Relaxed structures: P63/mmc Ti2AlC(0001) on Fm-3m TiN(100)

8 cells of Ti2AlC(0001) on 7 of TiN(100), with [11-20] along [011]; the film is strained by −0.9% and −1.9% in the plane and +0.8% along its normal. The learned potential PET-MAD placed the film on the substrate, for up to three pairs of terminations. DFT then relaxed up to 6 Å on each side of the interface, with the rest of the substrate held and the rest of the film rigid, and the same atoms of each slab alone.

The interface (16 Al, 16 C, 42 N and 74 Ti atoms), relaxed in r2SCAN+rVV10:
148
Lattice="2.9929 0 0 0 20.9503 0 0 0 38.4" pbc="T T F"
N 0.001 0 7.065
N 0.001 2.993 7.065
N 0.001 5.985 7.065
N 0.001 8.978 7.065
N 0.001 11.971 7.065
N 0.001 14.964 7.065
N 0.001 17.957 7.065
Ti 1.496 1.494 7.247
Ti 1.496 4.487 7.247
Ti 1.496 7.48 7.247
Ti 1.496 10.473 7.247
Ti 1.496 13.466 7.247
Ti 1.496 16.459 7.247
Ti 1.496 19.451 7.247
Ti 2.991 -0.002 9.248
N 1.496 1.495 9.228
Ti 2.991 2.991 9.248
N 1.496 4.488 9.228
Ti 2.991 5.984 9.248
N 1.496 7.481 9.228
Ti 2.991 8.977 9.248
N 1.496 10.473 9.228
Ti 2.991 11.97 9.248
N 1.496 13.466 9.228
Ti 2.991 14.962 9.248
N 1.496 16.459 9.228
Ti 2.991 17.955 9.248
N 1.496 19.452 9.228
Ti 1.494 1.496 11.328
Ti 1.494 4.489 11.328
Ti 1.494 7.482 11.328
Ti 1.494 10.475 11.328
Ti 1.494 13.468 11.328
Ti 1.494 16.461 11.328
Ti 1.494 19.454 11.328
N 2.992 -0.001 11.358
N 2.992 2.992 11.358
N 2.992 5.984 11.358
N 2.992 8.977 11.358
N 2.992 11.97 11.358
N 2.992 14.963 11.358
N 2.992 17.956 11.358
N 1.495 1.498 13.426
Ti 2.991 2.993 13.443
N 1.495 4.488 13.408
Ti 2.992 5.984 13.442
N 1.495 7.482 13.424
N 1.495 10.477 13.434
N 1.495 19.454 13.43
Ti 2.991 8.981 13.451
Ti 2.991 11.978 13.495
N 1.495 13.47 13.491
Ti 2.991 14.954 13.529
N 1.495 16.455 13.478
Ti 2.991 17.96 13.49
Ti 2.991 20.946 13.452
N 2.992 0.02 15.518
Ti 1.495 1.526 15.518
N 2.992 3.003 15.507
Ti 1.495 4.481 15.503
N 2.992 5.97 15.505
Ti 1.495 7.459 15.517
N 2.992 8.955 15.511
Ti 1.495 10.447 15.543
Ti 1.495 16.461 15.55
Ti 1.495 19.463 15.54
N 2.992 11.967 15.581
Ti 1.495 13.482 15.621
N 2.992 17.962 15.578
N 2.992 14.972 15.668
Ti 2.992 0.077 17.511
Ti 2.992 3.039 17.511
Ti 2.992 5.939 17.499
Ti 2.992 8.889 17.516
Ti 2.991 11.813 17.583
Ti 2.992 18.136 17.591
N 1.496 4.488 17.666
N 1.496 10.341 17.7
N 1.496 19.58 17.693
Ti 0 14.965 17.77
N 1.496 7.407 17.927
N 1.496 1.554 17.961
N 1.496 13.397 18.251
N 1.497 16.535 18.458
Ti 1.497 4.478 19.789
Ti 1.497 9.911 19.816
Ti 1.497 19.998 19.834
Ti 0.001 1.774 19.87
Ti 0.001 7.252 19.869
Ti 0.002 12.623 20.007
Ti 0.001 17.325 20
Ti 1.498 14.971 20.069
C 0.001 0.033 21.027
C 1.498 2.704 21.022
C 0.001 5.403 20.996
C 1.498 8.073 21.046
C 0.001 10.718 21.058
C 1.498 18.36 21.121
C 1.498 13.268 21.281
C 0.001 15.795 21.295
Ti 1.498 0.942 22.19
Ti 0.001 3.613 22.166
Ti 1.498 6.255 22.175
Ti 0.001 8.918 22.201
Ti 0.001 19.286 22.233
Ti 1.498 11.481 22.275
Ti 0.001 14.094 22.406
Ti 1.498 16.714 22.381
Al 0.001 1.881 24.55
Al 1.497 4.5 24.55
Al 0.001 7.119 24.55
Al 1.497 9.738 24.55
Al 0.001 12.356 24.55
Al 1.497 14.975 24.55
Al 0.001 17.594 24.55
Al 1.497 20.213 24.55
Ti 1.502 1.004 26.81
Ti 0.005 3.623 26.81
Ti 1.502 6.242 26.81
Ti 0.005 8.861 26.81
Ti 1.502 11.479 26.81
Ti 0.005 14.098 26.81
Ti 1.502 16.717 26.81
Ti 0.005 19.336 26.81
C 0.005 0.129 27.968
C 1.502 2.748 27.968
C 0.005 5.367 27.968
C 1.502 7.986 27.968
C 0.005 10.604 27.968
C 1.502 13.223 27.968
C 0.005 15.842 27.968
C 1.502 18.461 27.968
Ti 0.005 1.875 29.14
Ti 1.502 4.494 29.14
Ti 0.005 7.112 29.14
Ti 1.502 9.731 29.14
Ti 0.005 12.35 29.14
Ti 1.502 14.969 29.14
Ti 0.005 17.588 29.14
Ti 1.502 20.206 29.14
Al 1.507 0.999 31.389
Al 0.011 3.618 31.389
Al 1.507 6.237 31.389
Al 0.011 8.855 31.389
Al 1.507 11.474 31.389
Al 0.011 14.093 31.389
Al 1.507 16.712 31.389
Al 0.011 19.331 31.389

The strained slab of P63/mmc Ti2AlC(0001) alone (16 Al, 16 C and 32 Ti atoms), relaxed in r2SCAN+rVV10:
64
Lattice="2.9929 0 0 0 20.9503 0 0 0 25.6" pbc="T T F"
Ti 0.003 1.862 7.081
Ti 1.5 4.481 7.081
Ti 0.003 7.1 7.081
Ti 1.5 9.719 7.081
Ti 0.003 12.338 7.081
Ti 1.5 14.957 7.081
Ti 0.003 17.575 7.081
Ti 1.5 20.194 7.081
C 0.003 0.117 8.221
C 1.5 2.735 8.221
C 0.003 5.354 8.221
C 1.5 7.973 8.221
C 0.003 10.592 8.221
C 1.5 13.21 8.221
C 0.003 15.829 8.221
C 1.5 18.448 8.221
Ti 1.5 0.991 9.4
Ti 0.003 3.609 9.399
Ti 1.5 6.228 9.399
Ti 0.003 8.847 9.399
Ti 1.5 11.466 9.399
Ti 0.003 14.084 9.399
Ti 1.5 16.703 9.4
Ti 0.003 19.322 9.4
Al 0.002 1.87 11.679
Al 1.499 4.489 11.679
Al 0.002 7.108 11.679
Al 1.499 9.727 11.679
Al 0.002 12.345 11.679
Al 1.499 14.964 11.679
Al 0.002 17.583 11.679
Al 1.499 20.202 11.679
Ti 1.503 0.993 13.938
Ti 0.007 3.612 13.938
Ti 1.503 6.231 13.938
Ti 0.007 8.85 13.938
Ti 1.503 11.468 13.938
Ti 0.007 14.087 13.938
Ti 1.503 16.706 13.938
Ti 0.007 19.325 13.938
C 0.007 0.118 15.097
C 1.503 2.737 15.097
C 0.007 5.356 15.097
C 1.503 7.975 15.097
C 0.007 10.594 15.097
C 1.503 13.212 15.097
C 0.007 15.831 15.097
C 1.503 18.45 15.097
Ti 0.007 1.864 16.269
Ti 1.503 4.483 16.269
Ti 0.007 7.101 16.269
Ti 1.503 9.72 16.269
Ti 0.007 12.339 16.269
Ti 1.503 14.958 16.269
Ti 0.007 17.577 16.269
Ti 1.503 20.195 16.269
Al 1.509 0.988 18.518
Al 0.012 3.607 18.518
Al 1.509 6.226 18.518
Al 0.012 8.845 18.518
Al 1.509 11.463 18.518
Al 0.012 14.082 18.518
Al 1.509 16.701 18.518
Al 0.012 19.32 18.518
